Relaxed structures: amorphous Sb50As20Te30

A learned potential made each cell by melting and quenching, and DFT then relaxed it at 0 K.

A cell of the glass, with its volume free (20 As, 50 Sb and 30 Te atoms), relaxed in r2SCAN+rVV10:
100
Lattice="14.7563 0 0 0 14.7563 0 0 0 14.7563" pbc="T T T"
Sb 3.014 4.724 0.822
Sb 6.715 8.425 0.792
Sb 13.506 1.023 0.918
Sb 5.731 0.072 1.626
Te 2.251 13.177 1.551
Te 12.014 8.163 1.937
As 12 13.812 1.937
Te 8.952 2.795 2.07
Te 5.771 10.689 2.142
Sb 11.877 3.229 2.182
Te 0.201 4.761 2.245
Te 3.576 7.296 2.217
Sb 1.648 1.081 2.329
Sb 0.729 7.532 2.253
Sb 8.539 14.67 2.366
Te 9.205 11.023 2.53
Sb 13.752 11.833 2.523
Te 4.418 2.716 3.199
As 11.649 10.283 3.407
As 7.589 5.866 3.543
Sb 11.518 6.192 4.01
Sb 2.808 12.158 4.376
Sb 11.894 1.715 4.621
Sb 3.34 4.997 4.665
Te 5.508 12.995 4.693
Sb 8.075 3.434 4.811
Sb 14.64 2.547 4.882
Sb 9.115 7.602 4.92
Te 0.455 8.64 4.931
As 2.143 14.7 4.916
Te 8.436 0.202 5.129
As 5.746 6.203 5.147
As 5.021 8.585 5.277
Te 13.224 13.389 5.527
Sb 4.521 0.991 5.675
Sb 8.361 11.544 5.93
Sb 10.677 3.873 6.175
Sb 13.176 7.159 6.175
Sb 0.277 4.888 6.536
Sb 0.275 0.384 6.879
Sb 3.172 7.516 6.987
Te 10.676 10.067 7.044
Sb 13.86 11.055 7.039
Te 3.446 3.443 7.066
Sb 6.84 9.286 7.145
Sb 6.422 4.957 7.465
Te 9.013 6.369 7.488
Te 1.899 11.813 7.517
As 5.541 11.469 8.02
Te 10.696 14.702 8.116
Sb 6.81 0.314 8.282
Te 13.344 3.664 8.405
As 7.719 12.497 8.411
Sb 9.507 2.471 8.517
As 1.909 9.366 8.524
Te 4.09 14.516 8.628
Te 5.135 7.083 9.083
Sb 13.304 0.093 9.53
Sb 9.273 9.87 9.513
Te 1.466 6.169 9.724
Sb 13.381 6.436 9.704
Sb 13.599 11.972 9.758
Sb 1.231 3.208 10.216
As 5.071 11.112 10.414
As 3.45 9.279 10.46
As 10.643 7.797 10.604
Sb 7.94 5.075 10.747
Te 4.147 2.978 10.864
As 10.82 2.251 10.973
Te 1.268 0.287 11.105
Te 7 0.783 11.073
Sb 11.099 11.434 11.129
Sb 9.631 14.53 11.192
Te 14.24 8.873 11.321
As 12.37 4.713 11.512
Sb 3.787 13.459 11.476
Sb 5.234 5.368 11.873
As 6.722 9.959 11.901
Sb 1.813 11.359 11.863
As 9.038 7.029 12.277
As 11.817 9.13 12.34
As 12.715 14.095 12.409
Sb 9.035 3.342 12.731
Sb 14.458 3.603 12.754
Te 2.171 5.876 13.089
As 12.507 1.635 13.204
Sb 4.904 8.482 13.292
As 7.644 11.828 13.251
Sb 0.338 13.444 13.513
Sb 10.849 5.492 13.59
Sb 5.307 1.698 13.935
Te 9.442 0.302 14.043
Sb 0.562 8.129 13.992
Te 2.478 1.917 14.313
Sb 2.698 10.106 14.341
Sb 11.17 12.82 14.343
Te 5.94 4.432 14.619
Sb 9.026 9.952 14.608
Te 13.773 10.892 14.593
Sb 5.423 12.416 14.67

A cell of the glass, with its volume free (20 As, 50 Sb and 30 Te atoms), relaxed in r2SCAN+rVV10:
100
Lattice="14.7355 0 0 0 14.7355 0 0 0 14.7355" pbc="T T T"
Te 0.431 6.621 0.217
Sb 5.425 8.22 0.292
Sb 4.739 14.645 0.394
Sb 0.437 2.155 0.728
Sb 12.486 9.596 0.843
Sb 12.191 13.994 0.938
Te 8.259 14.573 0.909
Sb 9.473 3.585 1.002
As 11.039 5.767 1.213
Te 2.272 9.692 1.245
Te 5.806 12.04 1.401
As 2.452 13.68 1.53
As 13.521 11.866 1.86
Te 7.667 7.196 1.971
Sb 6.162 1.471 2.397
Sb 8.715 10.568 2.505
As 0.869 0.358 2.719
Sb 11.342 2.175 2.691
Te 3.726 3.326 3.033
As 7.68 4.747 2.98
Sb 0.589 4.766 3.004
Sb 3.519 11.654 3.001
Sb 9.94 13.258 2.992
Sb 0.373 8.711 3.107
As 4.127 6.964 3.256
Sb 12.98 6.352 3.687
Te 10.829 9.147 3.929
As 9.414 1.065 4.143
As 11.347 4.29 4.324
As 1.891 6.826 4.341
Te 5.566 14.301 4.41
Sb 2.225 1.614 4.739
As 9.245 5.57 4.71
Sb 5.105 9.124 4.663
Sb 5.355 5.138 4.823
Sb 12.365 12.025 4.767
As 0.005 3.095 5.032
Te 13.247 0.008 5.139
Sb 14.675 10.327 5.53
Te 1.546 12.652 5.492
Te 8.756 12.353 5.644
Te 6.958 7.506 6.097
As 2.892 9.005 6.198
Sb 14.127 6.983 6.29
Sb 10.844 0.809 6.375
Sb 8.684 3.584 6.424
Sb 9.946 9.871 6.644
Sb 5.524 1.306 6.656
As 11.4 3.473 6.679
Sb 5.79 11.729 6.899
Te 3.262 4.786 7.078
Sb 0.378 4.464 7.291
As 11.496 11.956 7.338
Te 11.612 7.049 7.654
As 3.415 0.111 7.935
Sb 7.122 14.096 8.135
Sb 3.816 7.441 8.18
Sb 3.378 10.695 8.245
Sb 7.173 5.109 8.425
Sb 1.212 12.691 8.376
Te 14.382 0.899 8.504
Te 13.676 10.9 8.656
Te 7.075 10.051 8.81
Te 1.29 8.064 9.268
Sb 2.137 1.974 9.421
As 11.363 3.512 9.566
Sb 13.181 5.46 9.74
As 4.926 13.889 9.678
Te 8.905 6.828 9.799
Te 7.732 2.631 9.937
Te 10.864 14.414 10.167
Sb 8.495 11.918 10.511
Te 10.675 10.176 10.831
Sb 12.847 1.697 10.862
Sb 4.709 11.134 10.938
Sb 5.234 2.984 11.259
Sb 9.779 4.564 11.493
Te 2.067 12.122 11.639
Te 0.342 3.962 11.662
Sb 3.792 6.404 11.709
Sb 12.473 12.249 11.702
As 5.103 0.358 11.797
Sb 2.375 0.387 11.979
Sb 0.991 6.761 11.973
Te 11.868 6.676 12.195
Sb 6.825 8.568 12.549
As 4.132 8.921 12.519
Sb 9.343 0.066 12.693
Sb 7.012 11.425 12.972
Te 13.861 9.904 13.08
Te 11.031 2.283 13.399
Te 6.548 4.009 13.59
Te 14.304 14.668 13.639
As 10.759 12.79 13.795
Te 2.954 2.349 14.232
Sb 13.016 4.949 14.196
Sb 9.302 7.023 14.323
Sb 4.315 5.569 14.455
Sb 9.764 10.042 14.55
Sb 0.735 12.013 14.612

A cell of the glass, with its volume free (20 As, 50 Sb and 30 Te atoms), relaxed in r2SCAN+rVV10:
100
Lattice="14.662 0 0 0 14.662 0 0 0 14.662" pbc="T T T"
Te 14.321 11.582 0.044
Sb 5.75 4.923 0.279
Te 9.869 12.46 0.299
Sb 5.665 1.251 0.569
Sb 2.979 8.92 0.615
Sb 1.225 0.12 0.777
Te 12.485 0.794 0.809
Sb 12.819 9.3 0.769
As 1.762 2.76 0.879
Sb 13.575 5.268 0.852
Te 10.794 4.988 1.1
As 7.025 10.561 1.058
Te 3.904 13.773 1.185
As 5.389 8.891 1.93
Te 2.167 6.472 1.987
Sb 12.199 12.875 2.059
Te 1.719 10.987 2.221
Te 7.731 4.158 2.373
Sb 3.872 2.705 2.54
Sb 14.392 3.152 2.643
As 4.494 5.402 2.628
Sb 9.009 1.49 2.78
Te 9.673 9.572 3.065
Sb 6.539 12.333 3.121
Te 0.279 14.354 3.463
Sb 11.116 3.313 3.69
Sb 7.735 7.453 3.672
Sb 14.605 8.472 3.713
As 4.972 10.223 3.999
Te 10.483 13.785 4.25
As 13.273 6.223 4.556
Sb 0.914 4.853 4.651
Sb 12.622 10.343 4.842
Sb 4.075 13.757 4.811
Te 7.223 1.41 4.988
Sb 2.574 1.559 5.027
As 10.003 6.786 4.98
Sb 8.606 11.397 4.987
Sb 2.289 11.272 5.245
Sb 12.616 1.165 5.26
Sb 7.018 4.24 5.401
As 6.79 9.286 5.418
Te 3.565 7.353 5.527
As 9.776 4.459 5.691
As 1.355 8.749 5.968
Sb 14.382 12.347 6.011
Te 4.506 2.794 6.739
Te 14.419 3.063 6.654
As 13.548 6.684 6.944
Sb 9.485 8.178 7.221
Sb 8.992 14.389 7.215
Sb 12.251 8.953 7.393
Sb 5.389 13.234 7.355
Sb 5.4 8.314 7.463
Te 11.105 1.481 7.693
Sb 11.775 4.808 7.785
Sb 3.643 10.987 7.845
As 1.748 14.519 7.947
Sb 3.106 4.993 8.161
Te 7.602 4.304 8.33
Te 10.473 12.026 8.35
As 14.608 11.085 8.411
Sb 4.082 0.519 9.083
As 10.003 6.412 9.154
Sb 12.973 13.048 9.209
As 1.817 12.465 9.295
Te 1.618 7.438 9.423
As 7.684 0.429 9.5
Sb 0.077 1.248 9.523
Te 6.726 11.041 9.666
Sb 5.477 5.357 9.935
As 13.264 5 10.172
Te 2.191 3.203 10.295
Sb 9.497 2.19 10.437
Sb 12.164 7.532 10.362
Sb 8.865 13.061 10.822
Sb 3.887 8.281 10.994
As 5.778 2.87 11.055
Sb 14.657 9.659 11.19
Te 10.749 10.174 11.469
As 10.984 0.222 11.569
Sb 0.829 5.36 11.731
As 11.881 4.036 11.896
Sb 3.56 14.197 11.913
Sb 8.247 6.12 11.953
Te 6.868 9.585 12.033
Sb 12.945 12.032 11.97
Te 0.611 14.544 12.034
Te 2.554 10.552 12.145
Sb 7.852 3.301 12.675
Te 6.773 13.916 12.858
Sb 3.962 2.263 13.009
Te 3.607 6.17 12.955
Te 10.933 6.447 12.959
Sb 13.97 3.346 13.414
Te 14.368 7.83 13.477
Sb 5.489 11.512 13.763
Sb 10.042 0.567 13.954
Sb 10.241 9.535 14.16
Te 7.34 7.232 14.508

A cell of the glass, with its volume free (20 As, 50 Sb and 30 Te atoms), relaxed in r2SCAN+rVV10:
100
Lattice="14.7343 0 0 0 14.7343 0 0 0 14.7343" pbc="T T T"
Te 13.949 11.994 0.015
Te 5.864 10.26 0.072
Sb 1.204 5.88 0.238
As 3.38 9.266 0.289
As 1.048 1.499 0.723
As 2.937 2.95 1.293
As 7.705 6.842 1.309
Sb 0.044 9.633 1.39
Te 3.665 12.995 1.478
Sb 14.021 3.313 1.597
Sb 7.892 4.085 1.73
Te 12.07 6.249 1.879
Sb 4.359 7.378 1.87
Sb 11.533 1.749 2.05
Sb 4.73 1.339 2.431
Sb 1.145 14.222 2.478
Te 8.497 1.019 2.684
As 1.853 6.845 2.676
Te 8.732 11.844 2.713
Te 5.446 4.06 3.137
Sb 9.653 7.415 3.05
Te 12.597 10.112 3.199
Sb 5.345 9.678 3.591
Te 12.713 14.32 3.701
Te 1.883 11.263 3.903
As 2.301 4.763 3.972
As 11.414 3.6 4.068
Sb 13.576 7.044 4.236
Sb 6.49 12.403 4.2
Sb 9.046 4.8 4.26
Te 2.326 0.992 4.592
Sb 14.503 4.232 4.637
As 7.266 8.233 4.853
As 3.202 9.296 5.21
Sb 10.241 12.969 5.228
Sb 14.121 11.359 5.344
Sb 8.786 0.825 5.431
Sb 3.496 13.345 5.8
As 10.919 2.352 6.091
Sb 13.127 0.846 6.235
Sb 5.556 6.594 6.164
Sb 11.449 6.692 6.236
Sb 10.739 9.51 6.228
Sb 2.48 6.022 6.397
As 7.913 11.936 6.451
Sb 6.486 3.825 6.595
Te 0.321 8.984 6.567
As 8.092 9.483 6.831
As 4.247 10.493 7.082
Te 5.418 0.223 7.254
Sb 3.66 3.55 7.46
Te 0.017 4.776 7.581
Te 1.377 13.17 7.661
Te 11.828 13.585 7.749
Sb 13.4 7.274 8.353
As 9.733 4.863 8.508
Sb 5.314 8.317 8.504
Sb 6.375 12.662 8.617
Sb 9.259 1.266 8.786
Sb 2.132 10.498 8.777
Te 11.553 10.005 8.919
As 7.699 3.529 9.007
As 8.704 7.042 9.098
Te 2.791 7.476 9.364
Sb 1.215 1.576 9.475
Sb 3.989 4.585 10.139
Sb 3.442 14.66 10.328
As 6.736 6.355 10.416
Sb 7.828 14.31 10.616
Sb 13.656 0.163 10.662
Te 5.374 2.063 10.706
As 10.933 2.153 10.744
Te 14.508 12.196 10.763
As 10.237 4.511 10.856
Te 12.421 6.03 10.947
Sb 10.37 8.241 10.904
Te 7.819 10.114 10.932
Te 4.016 11.147 10.931
Te 1.495 3.696 11.381
Sb 10.503 12.784 11.445
Te 0.582 8.713 12.069
Sb 7.557 4.658 12.371
Sb 6.4 8.193 12.507
Sb 9.196 1.692 12.73
Sb 1.825 11.783 12.734
As 2.563 14.526 12.845
Sb 12.268 10.552 12.885
Sb 2.95 7.439 13.085
Sb 8.42 11.743 13.176
Sb 3.843 2.523 13.476
Sb 13.317 3.447 13.513
Sb 13.679 0.53 13.564
Sb 8.816 6.988 13.628
Sb 4.89 13.47 13.701
Te 10.92 14.319 13.836
Te 5.177 5.073 13.949
Sb 13.626 7.751 14.227
Te 10.6 3.669 14.406
Te 6.231 1.186 14.561
Te 10.159 10.09 14.705

A cell of the glass, with its volume free (20 As, 50 Sb and 30 Te atoms), relaxed in r2SCAN+rVV10:
100
Lattice="14.6384 0 0 0 14.6384 0 0 0 14.6384" pbc="T T T"
Sb 10.491 10.599 0.128
Sb 6.875 11.931 0.248
Sb 0.837 1.586 0.398
Te 4.749 6.044 0.703
As 4.971 1.581 0.876
Te 0.743 13.386 0.878
Te 9.367 4.205 1.101
Sb 3.512 12.745 1.06
Te 8.59 0.368 1.524
Sb 11.127 6.728 1.485
Sb 2.6 10.007 1.668
Te 12.72 9.37 2.078
Te 12.718 1.69 2.192
As 8.652 11.343 2.184
As 3.638 3.041 2.37
Sb 14.287 4.63 2.464
Sb 8.052 8.791 2.723
Te 1.061 7.019 2.89
Sb 10.899 14.104 2.89
As 2.176 1.248 3.318
Sb 6.645 5.612 3.272
Sb 4.957 9.538 3.258
Sb 0.643 11.201 3.432
As 3.901 14.148 3.479
Sb 10.448 3.711 3.701
As 12.194 5.735 3.739
Te 5.694 3.018 4.018
Te 10.943 11.11 4.725
Sb 2.49 5.542 4.844
Te 6.963 13.107 4.819
Sb 10.021 8.285 4.939
As 2.66 12.58 4.857
Te 13.848 13.921 4.926
Sb 4.883 7.206 5.022
Sb 9.898 0.949 5.236
Te 8.627 5.359 5.332
As 14.3 3.314 5.439
Sb 4.888 11.134 5.691
Sb 2.044 2.104 5.863
Te 7.501 9.015 6.104
Te 0.689 10.105 6.09
Sb 12.454 1.559 6.45
Sb 13.788 7.792 6.439
Sb 5.414 0.21 6.51
Sb 1.33 14.086 6.813
Sb 12.549 12.158 6.863
Sb 8.707 11.663 7.002
As 1.377 6.443 7.159
As 10.398 13.829 7.276
Te 3.446 8.924 7.55
Te 7.556 1.629 7.685
Te 4.352 4.39 7.717
As 6.266 6.163 7.658
Sb 14.211 4.567 7.823
Te 10.792 3.486 7.926
Sb 4.722 12.775 8.412
As 9.688 7.186 8.753
Sb 10.803 10.504 8.951
As 5.335 7.969 9.162
As 7.217 12.358 9.232
Sb 13.467 14.4 9.23
Sb 13.253 8.612 9.297
Te 1.296 2.943 9.439
Sb 8.06 5.136 9.505
Te 0.692 11.449 9.605
Sb 5.806 2.644 9.672
As 11.796 6.38 9.809
Sb 9.674 14.597 9.825
Sb 3.812 0.515 9.85
Sb 11.664 2.108 10.238
Sb 2.631 9.578 10.322
As 9.305 8.891 10.539
Te 0.953 7.233 10.661
Sb 6.894 10.114 10.678
Sb 4.128 6.113 10.818
Sb 11.656 12.626 10.768
Sb 0.752 14.598 11.366
Sb 14.631 4.033 11.77
Te 6.834 6.175 11.838
Te 9.929 4.002 12.009
Te 7.266 1.498 12.176
Sb 5.174 14.151 12.19
As 3.824 3.23 12.387
Sb 11.067 6.761 12.366
Te 12.493 9.491 12.491
Sb 0.369 11.953 12.5
Te 8.677 11.817 12.601
Te 3.214 11.671 12.659
As 13.907 1.642 12.877
Sb 2.862 6.949 13.369
As 2.001 4.399 13.574
Sb 9.99 0.203 13.684
As 3.403 1.119 13.66
Sb 5.965 3.73 14.022
Sb 11.468 2.727 14.317
Sb 13.191 5.76 14.332
Te 5.825 9.331 14.277
Sb 14.29 8.5 14.443
Te 8.356 8.047 14.554
Te 12.066 13.076 14.601

A cell of the glass, with its volume free (20 As, 50 Sb and 30 Te atoms), relaxed in r2SCAN+rVV10:
100
Lattice="14.7467 0 0 0 14.7467 0 0 0 14.7467" pbc="T T T"
As 11.442 11.521 0.059
Sb 4.758 4.489 0.342
Te 13.868 7.544 0.3
Te 9.702 6.67 0.443
As 7.213 3.437 0.805
As 1.894 13.983 1.068
Sb 4.664 11.059 1.233
Sb 12.946 4.339 1.283
Sb 6.259 7.288 1.517
As 2.073 1.662 1.687
As 4.227 13.653 1.774
Sb 14.157 1.783 1.878
Sb 1.496 7.104 1.853
As 14.654 10.754 2.055
Sb 12.072 9.974 2.181
Sb 5.813 1.759 2.451
Sb 7.235 11.572 2.51
Sb 10.779 2.984 2.725
As 7.339 5.011 2.693
Te 12.103 14.05 2.932
Te 8.092 8.939 2.989
Te 7.983 0.071 3.143
Sb 3.644 4.545 3.102
Sb 9.926 5.678 3.104
Sb 0.689 13.004 3.323
Sb 14.181 5.339 3.699
Te 4.443 7.171 3.75
Sb 0.915 9.164 3.946
Sb 10.544 11.829 3.867
Te 2.995 11.437 4.251
As 5.994 3.704 4.352
Sb 14.719 2.017 4.698
As 13.308 7.699 4.671
Sb 8.541 2.271 5.137
Te 3.878 0.877 5.315
Sb 12.364 3.549 5.316
Sb 6.035 13.533 5.376
Sb 13.268 14.394 5.478
Sb 10.867 8.357 5.756
Sb 12.441 10.842 5.802
Te 9.24 4.831 6.533
Te 2.131 6.063 6.476
Te 11.002 1.058 6.604
Sb 6.963 7.005 6.644
Te 8.174 11.529 6.601
Te 5.014 9.322 6.675
Sb 1.831 12.207 6.778
Sb 14.359 7.082 7.118
Sb 7.255 0.677 7.242
As 4.402 12.7 7.529
As 4.776 1.664 7.654
Sb 1.437 3.335 7.678
As 5.295 5.144 7.654
Te 0.409 9.844 7.841
Te 12.041 12.31 8.21
As 13.622 4.011 8.287
Te 0.857 0.309 8.416
Te 11.381 8.115 8.519
Sb 9.346 13.205 8.472
Sb 3.163 8.336 8.669
Sb 7.308 3.687 8.753
Sb 5.957 11.055 8.985
As 7.36 7.819 9.221
As 4.2 14.504 9.188
Sb 12.816 1.625 9.32
Sb 11.067 5.368 9.301
Sb 5.093 6.54 9.922
As 8.422 5.768 10.016
Sb 2.743 3.711 10.223
Te 6.446 13.839 10.393
Te 10.209 2.447 10.576
Te 3.754 10.313 10.676
Sb 1.926 0.953 10.992
Te 1.141 7.43 10.979
Sb 11.92 10.58 11.017
Te 9.092 11.321 10.985
Te 0.928 12.301 11.012
Sb 0.2 4.489 11.408
Te 6.44 3.028 11.586
Sb 13.016 13.199 11.694
Te 11.834 6.056 11.979
Sb 9.997 14.717 11.985
Te 14.089 1.729 12.098
Sb 8.99 8.709 12.195
As 7.546 5.291 12.296
Sb 14.252 9.129 12.733
Sb 3.095 6.209 12.847
Te 6.431 8.856 13.216
Sb 5.661 11.743 13.34
Sb 9.939 4.408 13.379
As 11.344 9.482 13.42
Sb 1.07 11.332 13.726
Sb 2.822 2.564 14.008
As 1.171 4.724 13.978
Te 5.005 14.667 14.236
As 13.55 12.755 14.271
Sb 8.308 0.168 14.38
Te 11.151 0.658 14.451
Sb 8.327 11.984 14.539
Te 3.194 8.383 14.661
